Relaxed structures: Sr2AlInBi4

In Sr2AlInBi4, a fraction x of the In atoms was replaced by Pb. Every composition used one cell of 16 atoms with 2 of these sites, and the atoms and the lattice relaxed.

Sr2AlInBi4 (Pmma), unstable to distortion according to a learned potential, relaxed in r2SCAN:
{"group": "Pmma", "cell": {"a": 7.06, "b": 4.819, "c": 14.376}, "sites": [["Al", "2e", 0.25, 0, 0.6221], ["Bi", "2b", 0, 0.5, 0], ["Bi", "2d", 0, 0.5, 0.5], ["Bi", "4j", 0.013, 0.5, 0.7372], ["In", "2e", 0.25, 0, 0.1284], ["Sr", "2e", 0.25, 0, 0.379], ["Sr", "2e", 0.25, 0, 0.8719]]}

Sr2AlInBi4 (Pmma), unstable to distortion according to a learned potential, relaxed in PBEsol:
{"group": "Pmma", "cell": {"a": 6.948, "b": 4.767, "c": 14.109}, "sites": [["Al", "2e", 0.25, 0, 0.6223], ["Bi", "2b", 0, 0.5, 0], ["Bi", "2d", 0, 0.5, 0.5], ["Bi", "4j", 0.0106, 0.5, 0.74], ["In", "2e", 0.25, 0, 0.1282], ["Sr", "2e", 0.25, 0, 0.3784], ["Sr", "2e", 0.25, 0, 0.8723]]}

Sr4Al2InPbBi8 (Pmm2), relaxed in PBEsol:
{"group": "Pmm2", "cell": {"a": 4.733, "b": 7.024, "c": 14.118}, "sites": [["Al", "1a", 0, 0, 0.2484], ["Al", "1b", 0, 0.5, 0.0018], ["Bi", "2h", 0.5, 0.2411, 0.3655], ["Bi", "2h", 0.5, 0.2481, 0.1246], ["Bi", "2h", 0.5, 0.249, 0.6264], ["Bi", "2h", 0.5, 0.2586, 0.884], ["In", "1a", 0, 0, 0.7516], ["Pb", "1b", 0, 0.5, 0.4979], ["Sr", "1a", 0, 0, 0.0028], ["Sr", "1a", 0, 0, 0.4969], ["Sr", "1b", 0, 0.5, 0.2462], ["Sr", "1b", 0, 0.5, 0.7531]]}

Sr2AlPbBi4 (Pmma), relaxed in PBEsol:
{"group": "Pmma", "cell": {"a": 7.063, "b": 4.718, "c": 14.18}, "sites": [["Al", "2e", 0.25, 0, 0.6228], ["Bi", "2b", 0, 0.5, 0], ["Bi", "2d", 0, 0.5, 0.5], ["Bi", "4j", 0.0076, 0.5, 0.7403], ["Pb", "2e", 0.25, 0, 0.1277], ["Sr", "2e", 0.25, 0, 0.3785], ["Sr", "2e", 0.25, 0, 0.8714]]}
